Relaxed structures: Hg0.5Cd0.5Se/CdSe on GaSb(001)

Each layer is strained to the substrate's lattice, and an alloy is one quasirandom cell.

A superlattice of the two layers (Cd36Hg12Se48), relaxed in r2SCAN:
96
Lattice="8.6394 0 0 0 8.6394 0 0 0 36.9128" pbc="T T T"
Cd 4.326 4.322 0.768
Cd 8.635 4.319 0.775
Cd 4.323 8.639 0.764
Hg 8.633 8.634 0.765
Se 2.171 0.001 2.304
Se 2.162 4.318 2.29
Se 6.479 4.337 2.304
Se 6.464 8.628 2.319
Hg 2.164 2.163 3.86
Hg 6.474 2.166 3.858
Hg 2.167 6.476 3.858
Cd 6.477 6.478 3.86
Se 0 2.161 5.412
Se 4.319 2.169 5.427
Se 4.335 6.465 5.412
Se 8.63 6.481 5.397
Cd 4.322 4.322 6.962
Hg 8.634 4.325 6.966
Hg 4.324 8.633 6.966
Hg 8.637 8.636 6.965
Se 2.173 4.336 8.505
Se 6.462 4.32 8.518
Se 2.16 8.63 8.522
Se 6.481 8.638 8.535
Hg 2.167 2.168 10.06
Cd 6.477 2.164 10.051
Cd 2.163 6.477 10.061
Cd 6.475 6.474 10.056
Se 4.34 2.162 11.612
Se 8.625 2.174 11.596
Se 4.32 6.48 11.595
Se 8.638 6.459 11.58
Cd 4.326 4.326 13.136
Cd 8.635 4.322 13.142
Cd 4.322 8.636 13.129
Hg 8.632 8.633 13.131
Se 2.162 4.32 14.657
Se 6.48 4.338 14.674
Se 2.169 8.638 14.668
Se 6.464 8.626 14.685
Hg 2.161 2.162 16.224
Hg 6.476 2.164 16.224
Hg 2.164 6.476 16.229
Cd 6.48 6.478 16.231
Se 0 2.161 17.784
Se 4.318 2.162 17.791
Se 4.335 6.476 17.781
Se 8.629 6.48 17.774
Cd 0 4.322 19.313
Cd 4.319 4.323 19.315
Cd 0 8.637 19.312
Cd 4.32 8.637 19.313
Se 6.48 -0.001 20.843
Se 2.159 4.321 20.844
Se 6.481 4.32 20.845
Se 2.159 8.638 20.842
Cd 2.16 2.16 22.373
Cd 6.48 2.16 22.375
Cd 2.159 6.48 22.375
Cd 6.48 6.48 22.376
Se 0 2.159 23.905
Se 4.319 2.16 23.904
Se 0 6.48 23.906
Se 4.32 6.48 23.905
Cd 0 0 25.436
Cd 4.32 0 25.435
Cd 0 4.319 25.436
Cd 4.32 4.319 25.435
Se 2.16 0 26.966
Se 6.479 0 26.966
Se 2.16 4.32 26.966
Se 6.479 4.32 26.966
Cd 2.16 2.16 28.497
Cd 6.48 2.16 28.497
Cd 2.16 6.48 28.497
Cd 6.48 6.48 28.497
Se 0 2.159 30.027
Se 4.32 2.159 30.026
Se 0 6.48 30.027
Se 4.319 6.48 30.026
Cd 0 0 31.557
Cd 4.319 0 31.557
Cd 0 4.319 31.556
Cd 4.319 4.319 31.554
Se 2.16 0.001 33.087
Se 6.479 0 33.086
Se 2.16 4.319 33.085
Se 6.478 4.319 33.084
Cd 2.162 2.16 34.618
Cd 6.477 2.16 34.616
Cd 2.163 6.478 34.614
Cd 6.476 6.478 34.613
Se 8.638 2.172 36.142
Se -0.001 6.464 36.137
Se 4.32 6.48 36.147
Se 4.321 2.161 36.15
